Relaxed structures: GaAs0.6875P0.3125/Al0.1875Ga0.8125As0.1875P0.8125 on GaAs(001)

Each layer is strained to the substrate's lattice, and an alloy is one quasirandom cell.

A superlattice of the two layers (Al5As22Ga43P26), relaxed in r2SCAN:
96
Lattice="7.9917 0 0 0 7.9917 0 0 0 32.5281" pbc="T T T"
Ga 4 3.995 0.638
Ga 4.035 0.001 0.674
Ga 7.988 4.044 0.659
Ga 7.95 7.946 0.701
As 2.002 4.001 2.049
P 5.988 7.985 2.046
As 5.99 4.001 2.051
As 2.002 7.987 2.066
Ga 5.996 1.95 3.406
Ga 5.988 6.041 3.413
Ga 1.995 2.006 3.459
Ga 2.003 5.986 3.466
As 4.012 1.999 4.842
As 7.974 1.999 4.848
As 4.013 5.992 4.842
As 7.975 5.992 4.845
Ga 7.989 0 6.246
Ga 3.999 7.985 6.235
Ga 4.05 4.003 6.259
Ga 7.937 3.996 6.272
As 2.006 4.003 7.631
P 5.985 4.002 7.636
As 2.006 7.983 7.638
As 5.987 7.985 7.64
Ga 2.046 1.995 9.025
Ga 5.95 2.044 8.981
Ga 5.991 5.947 9.014
Ga 2.001 5.995 9.061
P 4.013 2 10.356
As 7.979 1.999 10.355
P 4.011 5.989 10.355
P 7.976 5.99 10.353
Ga 3.998 3.997 11.665
Ga 7.99 4.041 11.701
Ga 7.938 7.944 11.715
Ga 4.048 7.988 11.68
As 2.006 4.002 13.083
As 5.985 4.001 13.083
As 2.004 7.983 13.059
P 5.986 7.982 13.072
Ga 5.996 1.949 14.433
Ga 5.986 6.039 14.442
Ga 1.994 1.99 14.472
Ga 2.003 5.999 14.482
As 4.005 1.987 15.861
As 7.981 1.984 15.867
As 4.006 6.003 15.867
As 7.98 6.007 15.87
Al 7.985 0.003 17.293
Ga 4.005 3.998 17.261
Ga 7.98 3.994 17.268
Ga 3.999 7.987 17.277
P 2.003 4 18.571
P 5.986 3.999 18.597
P 2.004 7.987 18.576
P 5.985 7.988 18.605
Ga 2.041 1.994 19.874
Ga 5.949 2.002 19.901
Ga 2 5.998 19.9
Al 5.991 5.991 19.923
As 0.01 1.991 21.246
P 3.983 1.995 21.24
P 0.01 6.002 21.233
P 3.984 5.999 21.217
Ga 3.949 4.01 22.528
Ga 0.05 4.042 22.573
Al 0.007 7.946 22.611
Ga 3.989 7.979 22.56
P 2.015 4.011 23.905
As 5.98 4.011 23.9
P 2.014 7.979 23.902
P 5.978 7.977 23.896
Ga 2.044 1.998 25.199
Ga 5.949 1.955 25.231
Ga 2.011 5.997 25.242
Ga 5.983 6.037 25.275
As 0.011 1.992 26.575
P 3.987 1.992 26.57
P 0.01 6.004 26.573
P 3.988 6 26.571
Ga 0.003 4.042 27.921
Ga 3.993 4.005 27.877
Al 0.009 7.95 27.936
Ga 3.984 7.983 27.885
P 2.013 4.011 29.225
P 5.977 4.011 29.209
P 2.014 7.978 29.224
P 5.975 7.978 29.205
Ga 2.045 1.993 30.514
Ga 5.949 1.998 30.491
Al 5.977 5.996 30.539
Ga 2.014 6.001 30.562
P 7.982 6.004 31.849
P 4.006 1.992 31.86
As 7.984 1.991 31.855
P 4.004 6 31.875
